Relaxed structures from a DFT study of SiCl2SiCl3 adsorbed on Si-terminated tetragonal MoSi2(112)

They can include metastable forms and reference structures, such as a clean host or a free molecule. Learned potentials proposed many of the starting structures, and made any amorphous part.

A slab (Cl5Mo24Si62), relaxed in rev-vdW-DF2 with the first 48 atoms held:
91
Lattice="12.8556 0 0 -3.222 9.6417 0 0 0 27.5" pbc="T T F"
Si 3.178 3.18 6
Si 9.606 3.18 6
Si -0.039 6.394 6
Si 6.389 6.394 6
Si 3.172 9.608 6
Si 9.6 9.608 6
Si 5.609 2.397 6.673
Si 12.036 2.397 6.673
Si 2.392 5.611 6.673
Si 8.82 5.611 6.673
Si -0.825 8.825 6.673
Si 5.603 8.825 6.673
Mo 1.581 1.583 7.321
Mo 8.009 1.583 7.321
Mo 4.793 4.797 7.321
Mo 11.22 4.797 7.321
Mo 1.576 8.011 7.321
Mo 8.004 8.011 7.321
Si 3.982 0.769 7.968
Si 10.41 0.769 7.968
Si 0.765 3.983 7.968
Si 7.193 3.983 7.968
Si 3.977 7.197 7.968
Si 10.404 7.197 7.968
Si 3.196 3.199 8.641
Si 9.624 3.199 8.641
Si -0.02 6.413 8.641
Si 6.407 6.413 8.641
Si 3.191 9.627 8.641
Si 9.619 9.627 8.641
Mo 5.597 2.385 9.289
Mo 12.024 2.385 9.289
Mo 2.38 5.599 9.289
Mo 8.808 5.599 9.289
Mo -0.836 8.813 9.289
Mo 5.591 8.813 9.289
Si 1.57 1.571 9.937
Si 7.997 1.571 9.937
Si 4.781 4.785 9.937
Si 11.209 4.785 9.937
Si 1.564 7.999 9.937
Si 7.992 7.999 9.937
Si 4 0.787 10.609
Si 10.428 0.787 10.609
Si 0.784 4.001 10.609
Si 7.212 4.001 10.609
Si 3.995 7.215 10.609
Si 10.423 7.215 10.609
Mo 3.189 3.192 11.264
Mo 9.626 3.187 11.257
Mo -0.026 6.403 11.263
Mo 6.397 6.409 11.261
Mo 3.186 9.619 11.265
Mo 9.609 9.617 11.264
Si 12.032 2.404 11.849
Si 2.393 5.616 11.848
Si 8.825 5.616 11.845
Si -0.831 8.831 11.84
Si 5.599 8.831 11.848
Si 5.613 2.401 11.851
Si 1.59 1.57 12.733
Si 8.012 1.584 12.744
Si 4.81 4.78 12.738
Si 11.229 4.783 12.733
Si 1.588 7.997 12.729
Si 8.01 7.995 12.725
Mo 7.234 4.014 13.14
Mo 4.015 0.801 13.151
Mo 10.446 0.803 13.17
Mo 0.81 4.019 13.171
Mo -2.412 7.233 13.175
Mo 4.017 7.237 13.177
Si 3.234 3.136 13.863
Si 9.638 3.148 13.864
Si 6.427 6.345 13.868
Si 0.001 6.358 13.863
Si 3.187 9.595 13.86
Si 9.637 9.572 13.865
Si -0.607 2.297 14.32
Si 2.602 5.514 14.321
Si 8.98 5.522 14.31
Si -0.596 8.728 14.298
Si 5.811 8.723 14.319
Si 5.799 2.303 14.412
Si 5.783 2.47 16.748
Cl 2.4 1.351 17.342
Cl 5.184 4.377 17.323
Cl 1.612 8.683 17.305
Cl 7.698 2.12 17.473
Si 4.36 0.972 17.876
Cl 4.513 1.1 19.918

A slab (Cl5Mo24Si62), relaxed in rev-vdW-DF2 with the first 48 atoms held:
91
Lattice="12.8556 0 0 -3.222 9.6417 0 0 0 27.5" pbc="T T F"
Si 3.178 3.18 6
Si 9.606 3.18 6
Si -0.039 6.394 6
Si 6.389 6.394 6
Si 3.172 9.608 6
Si 9.6 9.608 6
Si 5.609 2.397 6.673
Si 12.036 2.397 6.673
Si 2.392 5.611 6.673
Si 8.82 5.611 6.673
Si -0.825 8.825 6.673
Si 5.603 8.825 6.673
Mo 1.581 1.583 7.321
Mo 8.009 1.583 7.321
Mo 4.793 4.797 7.321
Mo 11.22 4.797 7.321
Mo 1.576 8.011 7.321
Mo 8.004 8.011 7.321
Si 3.982 0.769 7.968
Si 10.41 0.769 7.968
Si 0.765 3.983 7.968
Si 7.193 3.983 7.968
Si 3.977 7.197 7.968
Si 10.404 7.197 7.968
Si 3.196 3.199 8.641
Si 9.624 3.199 8.641
Si -0.02 6.413 8.641
Si 6.407 6.413 8.641
Si 3.191 9.627 8.641
Si 9.619 9.627 8.641
Mo 5.597 2.385 9.289
Mo 12.024 2.385 9.289
Mo 2.38 5.599 9.289
Mo 8.808 5.599 9.289
Mo -0.836 8.813 9.289
Mo 5.591 8.813 9.289
Si 1.57 1.571 9.937
Si 7.997 1.571 9.937
Si 4.781 4.785 9.937
Si 11.209 4.785 9.937
Si 1.564 7.999 9.937
Si 7.992 7.999 9.937
Si 4 0.787 10.609
Si 10.428 0.787 10.609
Si 0.784 4.001 10.609
Si 7.212 4.001 10.609
Si 3.995 7.215 10.609
Si 10.423 7.215 10.609
Mo 3.186 3.189 11.264
Mo 9.619 3.191 11.265
Mo -0.019 6.401 11.257
Mo 6.4 6.405 11.264
Mo 3.185 9.617 11.263
Mo 9.608 9.623 11.261
Si 5.603 2.403 11.84
Si 12.033 2.404 11.848
Si 2.388 5.618 11.849
Si -0.82 8.83 11.844
Si 5.604 8.83 11.848
Si 8.824 5.615 11.851
Si 1.587 1.567 12.725
Si 8.021 1.569 12.729
Si 4.801 4.784 12.733
Si 11.223 4.798 12.745
Si 1.584 7.997 12.733
Si 8.021 7.994 12.738
Mo -2.41 7.228 13.14
Mo 4.021 0.805 13.175
Mo 10.45 0.809 13.177
Mo 0.801 4.017 13.17
Mo 7.227 4.015 13.151
Mo 4.021 7.233 13.171
Si 3.214 3.145 13.865
Si 9.62 3.167 13.859
Si 6.445 6.35 13.863
Si -0.007 6.362 13.864
Si 3.212 9.572 13.863
Si 9.639 9.559 13.868
Si -0.613 2.296 14.32
Si 5.835 2.302 14.299
Si 2.603 5.512 14.32
Si -0.666 8.737 14.31
Si 5.812 8.729 14.321
Si 9.009 5.517 14.411
Si 9.002 5.685 16.747
Cl 8.057 2.258 17.299
Cl 8.408 7.592 17.323
Cl 5.623 4.567 17.35
Cl 10.92 5.333 17.464
Si 7.584 4.186 17.878
Cl 7.744 4.308 19.919

A slab (Cl5Mo24Si62), relaxed in rev-vdW-DF2 with the first 48 atoms held:
91
Lattice="12.8556 0 0 -3.222 9.6417 0 0 0 27.5" pbc="T T F"
Si 3.178 3.18 6
Si 9.606 3.18 6
Si -0.039 6.394 6
Si 6.389 6.394 6
Si 3.172 9.608 6
Si 9.6 9.608 6
Si 5.609 2.397 6.673
Si 12.036 2.397 6.673
Si 2.392 5.611 6.673
Si 8.82 5.611 6.673
Si -0.825 8.825 6.673
Si 5.603 8.825 6.673
Mo 1.581 1.583 7.321
Mo 8.009 1.583 7.321
Mo 4.793 4.797 7.321
Mo 11.22 4.797 7.321
Mo 1.576 8.011 7.321
Mo 8.004 8.011 7.321
Si 3.982 0.769 7.968
Si 10.41 0.769 7.968
Si 0.765 3.983 7.968
Si 7.193 3.983 7.968
Si 3.977 7.197 7.968
Si 10.404 7.197 7.968
Si 3.196 3.199 8.641
Si 9.624 3.199 8.641
Si -0.02 6.413 8.641
Si 6.407 6.413 8.641
Si 3.191 9.627 8.641
Si 9.619 9.627 8.641
Mo 5.597 2.385 9.289
Mo 12.024 2.385 9.289
Mo 2.38 5.599 9.289
Mo 8.808 5.599 9.289
Mo -0.836 8.813 9.289
Mo 5.591 8.813 9.289
Si 1.57 1.571 9.937
Si 7.997 1.571 9.937
Si 4.781 4.785 9.937
Si 11.209 4.785 9.937
Si 1.564 7.999 9.937
Si 7.992 7.999 9.937
Si 4 0.787 10.609
Si 10.428 0.787 10.609
Si 0.784 4.001 10.609
Si 7.212 4.001 10.609
Si 3.995 7.215 10.609
Si 10.423 7.215 10.609
Mo 3.19 3.19 11.263
Mo 9.614 3.194 11.26
Mo -0.029 6.403 11.264
Mo 6.402 6.405 11.261
Mo 3.185 9.618 11.267
Mo 9.62 9.614 11.257
Si 5.608 2.403 11.843
Si 12.041 2.403 11.844
Si 2.386 5.618 11.848
Si 8.817 5.619 11.847
Si -0.829 8.832 11.849
Si 5.608 8.826 11.854
Si 1.59 1.568 12.731
Si 8.031 1.567 12.732
Si 4.803 4.782 12.722
Si 11.227 4.78 12.726
Si 1.586 7.997 12.732
Si 8.005 8.01 12.744
Mo 10.45 0.799 13.142
Mo 4.025 0.805 13.166
Mo 0.805 4.019 13.176
Mo 7.235 4.023 13.17
Mo -2.416 7.231 13.17
Mo 4.014 7.229 13.162
Si 3.217 3.14 13.864
Si 9.644 3.129 13.867
Si -0.001 6.357 13.865
Si 6.403 6.367 13.853
Si 3.23 9.559 13.869
Si 9.631 9.572 13.865
Si -0.648 2.3 14.306
Si 5.834 2.288 14.305
Si 2.636 5.504 14.314
Si 9.032 5.502 14.318
Si -0.605 8.722 14.32
Si 5.829 8.71 14.427
Si 5.94 8.539 16.769
Cl 8.153 2.298 17.31
Cl 5.46 6.627 17.428
Cl 7.876 8.972 17.395
Cl 2.563 9.587 17.461
Si 7.752 0.371 17.937
Cl 7.969 0.279 19.973

A slab (Cl5Mo24Si62), relaxed in rev-vdW-DF2 with the first 48 atoms held:
91
Lattice="12.8556 0 0 -3.222 9.6417 0 0 0 27.5" pbc="T T F"
Si 3.178 3.18 6
Si 9.606 3.18 6
Si -0.039 6.394 6
Si 6.389 6.394 6
Si 3.172 9.608 6
Si 9.6 9.608 6
Si 5.609 2.397 6.673
Si 12.036 2.397 6.673
Si 2.392 5.611 6.673
Si 8.82 5.611 6.673
Si -0.825 8.825 6.673
Si 5.603 8.825 6.673
Mo 1.581 1.583 7.321
Mo 8.009 1.583 7.321
Mo 4.793 4.797 7.321
Mo 11.22 4.797 7.321
Mo 1.576 8.011 7.321
Mo 8.004 8.011 7.321
Si 3.982 0.769 7.968
Si 10.41 0.769 7.968
Si 0.765 3.983 7.968
Si 7.193 3.983 7.968
Si 3.977 7.197 7.968
Si 10.404 7.197 7.968
Si 3.196 3.199 8.641
Si 9.624 3.199 8.641
Si -0.02 6.413 8.641
Si 6.407 6.413 8.641
Si 3.191 9.627 8.641
Si 9.619 9.627 8.641
Mo 5.597 2.385 9.289
Mo 12.024 2.385 9.289
Mo 2.38 5.599 9.289
Mo 8.808 5.599 9.289
Mo -0.836 8.813 9.289
Mo 5.591 8.813 9.289
Si 1.57 1.571 9.937
Si 7.997 1.571 9.937
Si 4.781 4.785 9.937
Si 11.209 4.785 9.937
Si 1.564 7.999 9.937
Si 7.992 7.999 9.937
Si 4 0.787 10.609
Si 10.428 0.787 10.609
Si 0.784 4.001 10.609
Si 7.212 4.001 10.609
Si 3.995 7.215 10.609
Si 10.423 7.215 10.609
Mo 3.191 3.19 11.267
Mo 9.625 3.187 11.258
Mo -0.027 6.404 11.263
Mo 6.397 6.408 11.261
Mo 3.185 9.619 11.261
Mo 9.609 9.617 11.264
Si 12.032 2.404 11.849
Si 2.391 5.617 11.843
Si 8.824 5.617 11.844
Si -0.83 8.832 11.848
Si 5.6 8.832 11.847
Si 5.613 2.398 11.854
Si 1.592 1.57 12.732
Si 8.011 1.582 12.743
Si 4.814 4.781 12.732
Si 11.229 4.782 12.731
Si 1.587 7.995 12.722
Si 8.011 7.994 12.726
Mo 7.233 4.013 13.143
Mo 4.019 0.801 13.162
Mo 10.445 0.803 13.17
Mo 0.809 4.019 13.166
Mo -2.411 7.233 13.176
Mo 4.018 7.237 13.17
Si 3.236 3.131 13.869
Si 9.637 3.143 13.865
Si 6.428 6.343 13.867
Si 0 6.354 13.864
Si 3.186 9.58 13.853
Si 9.637 9.571 13.865
Si -0.601 2.295 14.32
Si 2.616 5.503 14.304
Si 8.991 5.514 14.306
Si -0.583 8.719 14.315
Si 5.815 8.716 14.318
Si 5.836 2.28 14.427
Si 5.94 2.096 16.769
Cl 4.839 5.463 17.322
Cl 5.506 0.167 17.412
Cl 7.86 2.574 17.411
Cl 2.531 3.05 17.442
Si 4.483 3.523 17.935
Cl 4.688 3.425 19.972
